Relaxed surfaces of Mg15Te4Se11 (P3m1)

Miller indices refer to the conventional cell with roughly a = 4.3 Å, c = 52.8 Å. A slab's termination, or an adsorbate's site, needn't be the most stable one. Unless it was free, the lattice is the bulk crystal's, which may come from another functional.

A (11-21) slab (75 Mg, 55 Se and 20 Te atoms), relaxed in r2SCAN with the first 55 atoms held:
150
Lattice="7.4464 0 0 3.7232 52.8307 0 0 0 24.9456" pbc="T T F"
Mg 6.205 35.786 10.496
Se 6.205 38.359 10.601
Mg 8.687 39.16 10.633
Se 8.687 41.734 10.738
Mg 3.723 42.535 10.771
Se 3.723 45.109 10.876
Mg 6.205 45.91 10.908
Se 6.205 48.483 11.013
Mg 8.687 49.285 11.046
Se 8.687 51.859 11.151
Mg 3.723 52.656 11.183
Te 7.446 2.614 11.297
Mg 2.482 3.734 11.342
Te 2.482 6.519 11.456
Mg 4.964 7.639 11.501
Te 4.964 10.425 11.615
Mg 7.446 11.545 11.66
Te 7.446 14.33 11.774
Mg 2.482 15.454 11.819
Se 2.482 18.026 11.924
Mg 4.964 18.825 11.957
Se 4.964 21.399 12.062
Mg 7.446 22.2 12.094
Se 7.446 24.774 12.199
Mg 2.482 25.575 12.232
Se 2.482 28.148 12.336
Mg 4.964 28.949 12.369
Se 4.964 31.523 12.474
Mg 7.446 32.324 12.506
Se 7.446 34.897 12.611
Mg 9.928 35.698 12.644
Se 9.928 38.272 12.749
Mg 4.964 39.073 12.781
Se 4.964 41.646 12.886
Mg 7.446 42.448 12.919
Se 7.446 45.021 13.023
Mg 9.928 45.822 13.056
Se 9.928 48.396 13.161
Mg 4.964 49.197 13.194
Se 4.964 51.771 13.298
Mg 7.446 52.569 13.331
Te 3.723 2.527 13.444
Mg 6.205 3.646 13.49
Te 6.205 6.432 13.603
Mg 1.241 7.552 13.649
Te 1.241 10.338 13.762
Mg 3.723 11.458 13.808
Te 3.723 14.243 13.921
Mg 6.205 15.367 13.967
Se 6.205 17.939 14.072
Mg 8.687 18.738 14.105
Se 8.687 21.311 14.209
Mg 3.723 22.113 14.242
Se 3.723 24.686 14.347
Mg 6.205 25.487 14.379
Te 2.348 6.816 6.617
Te 4.854 10.792 6.796
Te 7.301 14.598 6.977
Mg 4.547 8.085 7.249
Mg 7.198 11.896 7.526
Se 2.408 18.161 7.614
Mg 2.195 15.674 7.759
Se 4.885 21.523 7.782
Se 7.357 24.928 7.908
Se 2.39 28.322 8.041
Mg 4.649 19.076 8.199
Se 4.873 31.709 8.176
Mg 7.112 22.488 8.338
Se 7.354 35.091 8.326
Mg 2.141 25.883 8.469
Se 9.817 38.473 8.451
Mg 4.624 29.271 8.6
Se 4.845 41.875 8.577
Mg 7.108 32.654 8.741
Se 7.335 45.253 8.718
Te 3.514 2.883 8.868
Mg 9.59 36.036 8.877
Se 9.833 48.636 8.864
Mg 1.396 7.602 8.96
Mg 4.603 39.435 8.972
Se 4.905 52.031 9.033
Mg 7.087 42.813 9.106
Te 6.18 6.752 9.157
Mg 3.777 11.474 9.227
Mg 9.578 46.196 9.239
Te 1.206 10.492 9.377
Mg 6.252 15.356 9.424
Mg 4.628 49.594 9.373
Mg 3.391 0.272 9.545
Mg 5.864 4.047 9.461
Te 3.706 14.311 9.565
Se 6.218 17.947 9.846
Mg 8.67 18.815 9.767
Mg 3.71 22.232 9.924
Se 8.695 21.397 9.987
Se 3.735 24.804 10.117
Mg 6.2 25.628 10.066
Se 6.219 28.196 10.247
Mg 8.686 29.013 10.206
Mg 3.725 32.396 10.344
Se 8.705 31.579 10.387
Se 3.741 34.962 10.526
Se 6.231 28.057 14.422
Mg 8.7 28.86 14.53
Se 8.718 31.432 14.561
Mg 3.74 32.233 14.668
Se 3.755 34.807 14.7
Mg 6.223 35.606 14.806
Se 6.241 38.182 14.831
Mg 8.709 38.985 14.942
Se 8.726 41.562 14.969
Mg 3.747 42.367 15.078
Se 3.765 44.946 15.109
Mg 6.232 45.754 15.213
Se 6.243 48.343 15.26
Mg 4.639 7.836 15.43
Mg 8.706 49.168 15.351
Mg 3.722 52.508 15.422
Se 8.661 51.79 15.472
Te 0.227 2.497 15.591
Mg 7.124 11.667 15.614
Mg 2.744 3.828 15.781
Mg 2.143 15.425 15.808
Mg 4.601 18.872 15.789
Mg 7.084 22.257 15.917
Te 2.36 6.511 16.082
Mg 2.123 25.63 16.055
Te 4.791 10.432 16.217
Se 2.369 17.871 16.228
Mg 4.639 28.989 16.156
Mg 7.128 32.366 16.293
Te 7.225 14.286 16.385
Se 4.846 21.273 16.377
Mg 9.611 35.744 16.43
Se 7.327 24.659 16.517
Mg 4.651 39.123 16.561
Se 2.394 28.03 16.652
Mg 7.135 42.507 16.696
Se 4.892 31.386 16.778
Mg 9.612 45.894 16.824
Se 7.375 34.764 16.917
Mg 4.63 49.278 16.968
Se 9.862 38.143 17.053
Mg 6.96 52.769 17.103
Se 4.901 41.521 17.186
Se 7.382 44.906 17.322
Mg 5.935 2.521 17.527
Se 9.847 48.296 17.455
Se 4.777 51.698 17.596
Te 3.456 2.442 18.256

A (11-22) slab (75 Mg, 55 Se and 20 Te atoms), relaxed in r2SCAN with the first 56 atoms held:
150
Lattice="7.4464 0 0 0 52.9618 0 0 0 24.8739" pbc="T T F"
Mg 3.723 42.343 10.464
Se 2.482 17.807 10.623
Mg 4.964 18.604 10.688
Se 3.723 44.91 10.673
Mg 6.205 45.709 10.738
Se 4.964 21.171 10.897
Se 6.205 48.276 10.947
Mg 0 21.971 10.962
Mg 1.241 49.075 11.013
Se 0 24.538 11.171
Mg 2.482 25.337 11.236
Se 1.241 51.643 11.222
Mg 3.723 52.439 11.286
Se 2.482 27.904 11.445
Te 3.723 2.259 11.513
Mg 4.964 28.703 11.51
Mg 6.205 3.376 11.604
Se 4.964 31.27 11.719
Te 6.205 6.154 11.83
Mg 0 32.069 11.784
Mg 1.241 7.271 11.921
Se 0 34.636 11.993
Te 1.241 10.05 12.148
Mg 2.482 35.435 12.058
Mg 3.723 11.168 12.239
Se 2.482 38.003 12.267
Mg 4.964 38.802 12.333
Te 3.723 13.946 12.465
Se 4.964 41.369 12.542
Mg 6.205 15.067 12.556
Mg 0 42.168 12.607
Se 6.205 17.633 12.765
Mg 1.241 18.43 12.83
Se 0 44.735 12.816
Mg 2.482 45.534 12.881
Se 1.241 20.997 13.039
Mg 3.723 21.796 13.104
Se 2.482 48.102 13.09
Mg 4.964 48.901 13.155
Se 3.723 24.363 13.313
Mg 6.205 25.162 13.378
Se 4.964 51.469 13.364
Mg 0 52.264 13.429
Se 6.205 27.729 13.587
Te 0 2.084 13.656
Mg 2.482 3.201 13.746
Mg 1.241 28.528 13.653
Se 1.241 31.096 13.862
Mg 3.723 31.895 13.927
Te 2.482 5.98 13.973
Mg 4.964 7.097 14.064
Se 3.723 34.462 14.136
Mg 6.205 35.261 14.201
Te 4.964 9.876 14.29
Mg 0 10.993 14.381
Se 6.205 37.828 14.41
Te 3.587 2.836 6.678
Te 6.119 6.794 7.047
Se 2.404 28.104 7.137
Mg 5.786 4.068 7.374
Te 1.135 10.569 7.363
Se 4.915 31.646 7.445
Te 3.553 14.458 7.732
Mg 4.491 29.175 7.681
Se 7.39 34.973 7.713
Mg 1.035 7.84 7.804
Mg 7.167 32.495 8.036
Se 2.402 38.364 7.987
Mg 3.438 11.736 8.144
Mg 2.169 35.896 8.307
Se 4.873 41.734 8.276
Mg 5.907 15.478 8.541
Se 6.089 17.968 8.495
Se 7.338 45.108 8.541
Mg 4.637 39.272 8.588
Se 1.099 21.366 8.751
Se 2.379 48.498 8.813
Mg 7.111 42.648 8.851
Mg 0.875 18.918 9.014
Mg 2.653 3.466 9.074
Se 3.607 24.699 9.053
Mg 2.129 46.046 9.074
Se 4.896 51.878 9.117
Te 7.425 2.64 9.211
Mg 1.318 28.776 9.205
Mg 3.35 22.273 9.281
Se 6.211 28.09 9.343
Mg 4.623 49.439 9.336
Mg 5.035 7.375 9.502
Mg 5.852 25.634 9.502
Te 2.475 6.357 9.599
Mg 3.723 32.201 9.601
Mg 7.104 52.921 9.611
Se 1.272 31.366 9.683
Mg 0.074 11.203 9.827
Te 4.936 10.246 9.891
Se 3.752 34.775 9.931
Mg 6.22 35.567 9.883
Mg 2.521 15.193 10.201
Se 6.23 38.14 10.198
Mg 1.247 38.952 10.17
Te 0.006 14.047 10.27
Se 1.259 41.523 10.469
Mg 1.236 38.599 14.483
Se 1.251 41.186 14.627
Te 7.417 13.767 14.692
Mg 3.724 41.957 14.749
Se 2.485 17.322 14.836
Mg 2.554 14.688 14.885
Se 3.747 44.554 14.89
Mg 4.934 18.144 14.983
Mg 6.208 45.341 15.026
Se 4.869 20.866 15.25
Mg 0.046 21.508 15.248
Mg 4.576 28.635 15.316
Se 6.123 48.043 15.32
Mg 1.305 48.676 15.296
Se 7.342 24.074 15.379
Se 1.164 51.241 15.436
Mg 5.869 3.377 15.555
Mg 2.239 25.19 15.587
Mg 7.086 31.971 15.596
Mg 4.952 23.551 15.71
Mg 3.488 52.455 15.678
Se 2.333 27.65 15.777
Mg 6.209 50.733 15.782
Mg 0.918 7.203 15.883
Mg 2.115 35.314 15.878
Se 4.844 30.985 16.039
Te 3.51 2.169 16.141
Mg 4.588 38.661 16.153
Mg 3.397 10.982 16.26
Se 7.317 34.343 16.31
Te 6.025 5.965 16.422
Mg 7.063 41.991 16.375
Mg 5.818 14.762 16.639
Mg 0.841 18.082 16.599
Se 2.345 37.694 16.59
Te 1.026 9.811 16.736
Mg 2.1 45.278 16.658
Se 4.821 41.046 16.854
Se 6.01 17.218 17.079
Mg 3.067 21.518 17.072
Se 7.284 44.372 17.099
Mg 4.308 48.715 17.133
Te 3.501 13.563 17.24
Se 0.899 20.439 17.382
Se 3.372 23.933 17.517
Se 2.146 47.63 17.451
Se 4.621 51.131 17.575
